Relaxed crystal structures

LuYBi2 (R-3m), relaxed in r2SCAN:
{"group": "R-3m", "cell": {"a": 4.431, "c": 21.715}, "sites": [["Y", "3a", 0, 0, 0], ["Lu", "3b", 0, 0, 0.5], ["Bi", "6c", 0, 0, 0.2482]]}

TmYBi2 (R-3m), relaxed in r2SCAN:
{"group": "R-3m", "cell": {"a": 4.437, "c": 21.738}, "sites": [["Y", "3a", 0, 0, 0], ["Tm", "3b", 0, 0, 0.5], ["Bi", "6c", 0, 0, 0.2485]]}

Tm3YBi4 (Pm-3m), relaxed in r2SCAN:
{"group": "Pm-3m", "cell": {"a": 6.253}, "sites": [["Y", "1a", 0, 0, 0], ["Tm", "3c", 0, 0.5, 0.5], ["Bi", "1b", 0.5, 0.5, 0.5], ["Bi", "3d", 0.5, 0, 0]]}

CaY7Bi8 (Fm-3m), relaxed in r2SCAN:
{"group": "Fm-3m", "cell": {"a": 12.68}, "sites": [["Ca", "4a", 0, 0, 0], ["Y", "4b", 0.5, 0.5, 0.5], ["Y", "24d", 0, 0.25, 0.25], ["Bi", "8c", 0.25, 0.25, 0.25], ["Bi", "24e", 0.2518, 0, 0]]}

TmYBi2 (I41/amd), relaxed in r2SCAN:
{"group": "I4_1/amd", "origin": 1, "cell": {"a": 6.276, "c": 12.548}, "sites": [["Y", "4a", 0, 0, 0], ["Tm", "4b", 0, 0, 0.5], ["Bi", "8e", 0, 0, 0.2518]]}

TmYBi2 (P-3m1), relaxed in r2SCAN:
{"group": "P-3m1", "cell": {"a": 4.421, "c": 7.496}, "sites": [["Y", "1a", 0, 0, 0], ["Tm", "1b", 0, 0, 0.5], ["Bi", "2d", "1/3", "2/3", 0.2545]]}
